Relaxed point defects in CoFe2Pd3 (P4/mmm)

Each is one defect in a periodic cell, named by the atoms that it adds and removes. Nearby atoms may have rearranged, and its site needn't be the most stable one. Unless it was free, the lattice is the bulk crystal's, which may come from another functional.

One interstitial H atom (Co8Fe16HPd24, net moment 71.4 μB), relaxed in r2SCAN with the lattice free:
49
Lattice="-5.7309 -5.7309 0 5.7309 0 -9.8685 22.9238 0 -19.7371" pbc="T T T"
Pd 22.933 -2.857 -26.625
Pd 25.789 -0.001 -26.625
Pd 18.634 -4.299 -24.675
Pd 21.492 -4.291 -24.675
Pd 21.501 -1.433 -24.675
Pd 20.067 -2.866 -22.733
Pd 22.933 -0.001 -22.737
Fe 15.771 -4.301 -21.146
Fe 18.632 -4.301 -21.146
Fe 18.641 -1.44 -21.144
Fe 21.502 -1.431 -21.146
Co 14.336 -2.866 -19.74
Co 17.202 -2.866 -19.74
Co 20.067 -0.001 -19.74
Fe 12.902 -4.301 -18.335
Fe 15.763 -4.292 -18.337
Fe 15.771 -1.431 -18.335
Fe 18.632 -1.431 -18.335
Pd 11.471 -2.875 -16.757
Pd 14.346 -0.001 -16.757
Pd 14.336 -2.866 -16.747
Pd 17.202 -0.001 -16.744
Pd 7.181 -4.291 -14.806
Pd 10.039 -4.299 -14.806
Pd 10.03 -1.442 -14.806
Pd 12.912 -1.442 -14.806
H 11.471 -0.001 -14.806
Pd 8.605 -2.866 -12.865
Pd 11.471 -2.875 -12.855
Pd 14.346 -0.001 -12.855
Pd 11.471 -0.001 -12.836
Fe 4.301 -4.292 -11.275
Fe 7.179 -4.292 -11.275
Fe 7.171 -1.431 -11.278
Fe 10.032 -1.44 -11.275
Co 2.875 -2.866 -9.872
Co 5.74 -2.866 -9.872
Co 5.74 -0.001 -9.864
Co 8.605 -0.001 -9.872
Co 11.471 -0.001 -9.88
Fe 1.448 -4.292 -8.469
Fe 4.309 -4.301 -8.466
Fe 4.301 -1.44 -8.469
Fe 7.179 -1.44 -8.469
Pd 2.875 -2.866 -6.879
Pd 5.74 -0.001 -6.908
Pd 1.441 -1.433 -4.938
Pd 0.009 -2.857 -2.987
Pd 2.865 -0.001 -2.987
